Relaxed structures from a DFT study of Ta(NtBu)(NEt2)3 adsorbed on a free sheet of graphene

They can include metastable forms and reference structures, such as a clean host or a free molecule. Learned potentials proposed many of the starting structures, and made any amorphous part.

A slab (C72H39N4Ta), relaxed in r2SCAN+rVV10 with the first atom held:
116
Lattice="12.9892 0 0 -6.4946 11.2489 0 0 0 24" pbc="T T F"
C 0 -0.001 5
C -4.177 8.302 4.949
C 6.494 -0.001 4.968
C 5.101 0.268 4.96
C 11.596 0.268 5.013
C 2.319 0.802 4.986
C 8.814 0.803 5.005
C 0.926 1.071 5.001
C 7.42 1.071 4.989
C 4.638 1.606 4.971
C 11.133 1.606 5.012
C 3.245 1.875 4.986
C 9.74 1.875 5.008
C 0.463 2.41 5.008
C 6.958 2.41 4.991
C -0.93 2.679 5.006
C 5.564 2.678 4.985
C 2.783 3.213 5.003
C 9.278 3.214 4.995
C 1.389 3.482 5.008
C 7.884 3.482 4.993
C -1.392 4.017 4.99
C 5.102 4.017 4.998
C 3.709 4.285 5.006
C 10.204 4.285 4.98
C 0.927 4.82 5.002
C 7.422 4.82 4.985
C -0.467 5.089 4.987
C 6.028 5.088 4.994
C -3.248 5.624 4.964
C 3.247 5.624 5.012
C 1.853 5.892 5.006
C 8.348 5.892 4.966
C -0.929 6.427 4.971
C 5.566 6.427 4.996
C -2.322 6.696 4.96
C 4.173 6.696 5.01
C 1.391 7.231 4.996
C 7.886 7.231 4.955
C -0.002 7.499 4.976
C 6.493 7.499 4.979
C -2.784 8.034 4.955
C 3.711 8.034 5.012
C 2.317 8.302 5.006
C -0.464 8.838 4.968
C 6.031 8.837 4.992
C -1.858 9.106 4.962
C 4.637 9.106 5.01
C -4.639 9.641 4.966
C 1.855 9.641 4.998
C 0.462 9.909 4.974
C 6.957 9.909 4.985
C -2.319 10.445 4.962
C 4.175 10.445 5.015
C -3.713 10.713 4.971
C 2.781 10.713 5.01
H -2.211 5.431 7.519
H 7.657 8.371 7.462
H -0.419 10.536 7.517
H 3.658 0.426 7.627
H 0.081 6.564 7.578
H 5.156 1.345 7.81
H -4.004 7.273 7.797
H 6.814 6.105 7.951
H 6.562 10.142 8.01
C 4.243 1.035 8.32
H -1.536 4 8.32
C 8.137 7.785 8.256
H -5.013 11.162 8.288
H 0.743 5.11 8.353
H 0.117 9.113 8.393
H 1.87 10.846 8.425
C -1.993 4.979 8.487
C 0.261 6.075 8.537
C -0.172 10.158 8.517
H 3.674 1.936 8.557
C 7.145 6.747 8.772
C -5.832 10.634 8.782
H 10.051 4.84 9.018
H 7.269 0.774 9.143
H 0.944 6.7 9.118
C 0.999 10.957 9.076
H 6.256 7.208 9.207
H 0.02 0.121 9.27
C -1.063 5.895 9.291
N -4.322 8.683 9.276
N -1.36 10.176 9.361
H 7.61 6.117 9.533
N -1.688 7.176 9.451
C 4.552 0.248 9.588
C -5.295 9.635 9.806
Ta -2.467 8.674 10.027
H 1.268 10.602 10.074
H 3.619 0.115 10.158
H 5.203 0.847 10.241
H 6.849 9.103 10.268
H -0.274 4.309 10.562
H -4.821 10.183 10.63
C -0.782 5.272 10.665
H -1.715 5.113 11.208
H -0.152 5.94 11.256
H 9.292 6.394 11.335
N -2.515 8.773 12.041
H 8.066 7.441 12.057
H -1.624 10.661 12.121
C 8.95 6.838 12.275
H 0.227 8.995 12.309
C -1.736 9.779 12.757
H 8.662 6.023 12.942
C -2.946 7.682 12.906
H -2.102 7.031 13.176
C -0.348 9.307 13.184
H -2.301 10.103 13.643
H 0.195 10.111 13.686
H -3.32 8.11 13.849
H -0.404 8.463 13.873

A slab (C72H39N4Ta), relaxed in r2SCAN+rVV10 with the first atom held:
116
Lattice="12.9892 0 0 -6.4946 11.2489 0 0 0 24" pbc="T T F"
C 0 -0.001 5
C 5.101 0.267 4.992
C 11.596 0.268 5.004
C 2.32 0.803 4.977
C 8.815 0.802 5.01
C 0.926 1.071 4.98
C 7.421 1.071 5.008
C 4.639 1.606 4.983
C 11.134 1.606 4.984
C 3.246 1.875 4.965
C 9.741 1.874 4.992
C 0.464 2.41 4.964
C 6.959 2.409 5.001
C -0.929 2.678 4.963
C 5.565 2.678 4.993
C 2.784 3.213 4.954
C 9.278 3.213 4.981
C 1.391 3.481 4.955
C 7.885 3.481 4.994
C -1.391 4.016 4.956
C 5.103 4.016 4.991
C 3.709 4.284 4.974
C 10.205 4.285 4.964
C 0.928 4.819 4.962
C 7.423 4.82 4.997
C -0.465 5.088 4.959
C 6.029 5.088 5.003
C -3.247 5.623 4.969
C 3.247 5.623 4.987
C 1.854 5.891 4.974
C 8.349 5.891 4.989
C -0.927 6.426 4.958
C 5.567 6.426 5.011
C -2.321 6.695 4.961
C 4.173 6.695 5.008
C 1.392 7.23 4.977
C 7.887 7.23 5.001
C -0.002 7.498 4.966
C 6.493 7.498 5.015
C -2.783 8.034 4.972
C 3.711 8.033 5.016
C -4.176 8.302 4.993
C 2.318 8.302 5.003
C -0.464 8.837 4.976
C 6.031 8.837 5.019
C -1.857 9.105 4.975
C 4.638 9.105 5.023
C -4.639 9.641 4.999
C 1.856 9.64 5.011
C 0.462 9.909 4.999
C 6.957 9.909 5.009
C -2.319 10.444 4.986
C 4.175 10.444 5.019
C -3.713 10.713 4.989
C 2.782 10.713 5.018
C 0 11.248 5.003
H 10.663 3.142 7.394
H 1.962 2.351 7.595
H -1.75 7.257 7.611
H 0.948 7.27 7.643
H 2.997 3.765 7.833
H 8.748 4.168 7.792
H -0.795 8.729 7.815
H 10.587 0.744 8.012
H 9.527 5.734 8.041
H 3.643 2.136 8.124
H -0.8 2.602 8.073
C 2.756 2.77 8.216
C 11.145 2.805 8.32
C -1.515 8.069 8.302
C 8.984 4.928 8.541
H -2.425 8.645 8.483
H 1.984 6.225 8.6
C 1.267 7.045 8.67
H 2.818 8.542 8.663
C 10.469 1.516 8.779
H 9.398 1.649 8.944
H 8.038 5.326 8.914
N -1.85 3.883 9.304
C 1.944 8.276 9.261
H 1.279 9.143 9.272
N 0.136 6.56 9.45
H 1.078 1.064 9.591
C -0.964 7.511 9.607
H 10.915 1.149 9.706
C 2.283 2.865 9.669
N 1.137 3.725 9.729
C 9.81 4.349 9.687
H 2.759 0.781 10.086
H -1.778 7.003 10.148
C 1.91 1.465 10.174
H 9.243 3.536 10.165
H 3.666 4.449 10.188
Ta -0.258 4.747 10.154
H 2.27 8.085 10.286
H -0.661 8.341 10.262
H 4.292 2.82 10.513
C 3.399 3.45 10.541
H 9.927 5.11 10.468
H 1.608 1.508 11.222
H -0.641 2.208 11.535
H 3.061 3.534 11.576
H 10.787 2.726 12.18
N -0.504 4.891 12.152
H -0.443 6.98 12.173
C -1.162 2.522 12.443
H 1.911 6.202 12.477
C -0.218 6.146 12.843
H 11.851 1.685 13.144
C -0.508 3.748 13.057
C 1.225 6.283 13.324
H 0.513 3.486 13.374
H -0.901 6.244 13.7
H 1.381 7.252 13.805
H -1.053 4.028 13.971
H 1.484 5.507 14.046

A slab (C56), relaxed in r2SCAN+rVV10 with the first atom held:
56
Lattice="12.9892 0 0 -6.4946 11.2489 0 0 0 17" pbc="T T F"
C 0 -0.001 5
C 6.495 -0.001 5.017
C 5.101 0.267 5.016
C 11.596 0.267 5.003
C 2.32 0.802 5.008
C 8.814 0.802 5.013
C 0.926 1.071 5.004
C 7.421 1.071 5.016
C 4.639 1.606 5.015
C 11.134 1.606 5.007
C 3.246 1.874 5.012
C 9.74 1.874 5.012
C 0.464 2.409 5.007
C 6.958 2.409 5.017
C -0.93 2.678 5.009
C 5.565 2.678 5.017
C 2.783 3.213 5.013
C 9.278 3.213 5.015
C 1.39 3.482 5.012
C 7.884 3.481 5.017
C -1.392 4.017 5.013
C 5.103 4.016 5.017
C 3.709 4.285 5.016
C 10.204 4.285 5.015
C 0.928 4.82 5.015
C 7.422 4.82 5.017
C -0.466 5.088 5.015
C 6.029 5.088 5.017
C -3.247 5.624 5.017
C 3.247 5.624 5.016
C 1.854 5.892 5.016
C 8.348 5.892 5.017
C -0.928 6.427 5.017
C 5.567 6.427 5.015
C -2.321 6.695 5.017
C 4.173 6.695 5.015
C 1.392 7.23 5.017
C 7.886 7.23 5.014
C -0.002 7.499 5.018
C 6.493 7.499 5.013
C -2.783 8.034 5.016
C 3.711 8.034 5.013
C -4.177 8.302 5.013
C 2.318 8.302 5.015
C -0.464 8.838 5.018
C 6.031 8.837 5.008
C -1.857 9.106 5.016
C 4.637 9.106 5.009
C -4.639 9.641 5.008
C 1.855 9.641 5.015
C 0.462 9.909 5.017
C 6.957 9.909 5.004
C -2.319 10.444 5.014
C 4.175 10.444 5.007
C -3.713 10.713 5.01
C 2.782 10.713 5.012
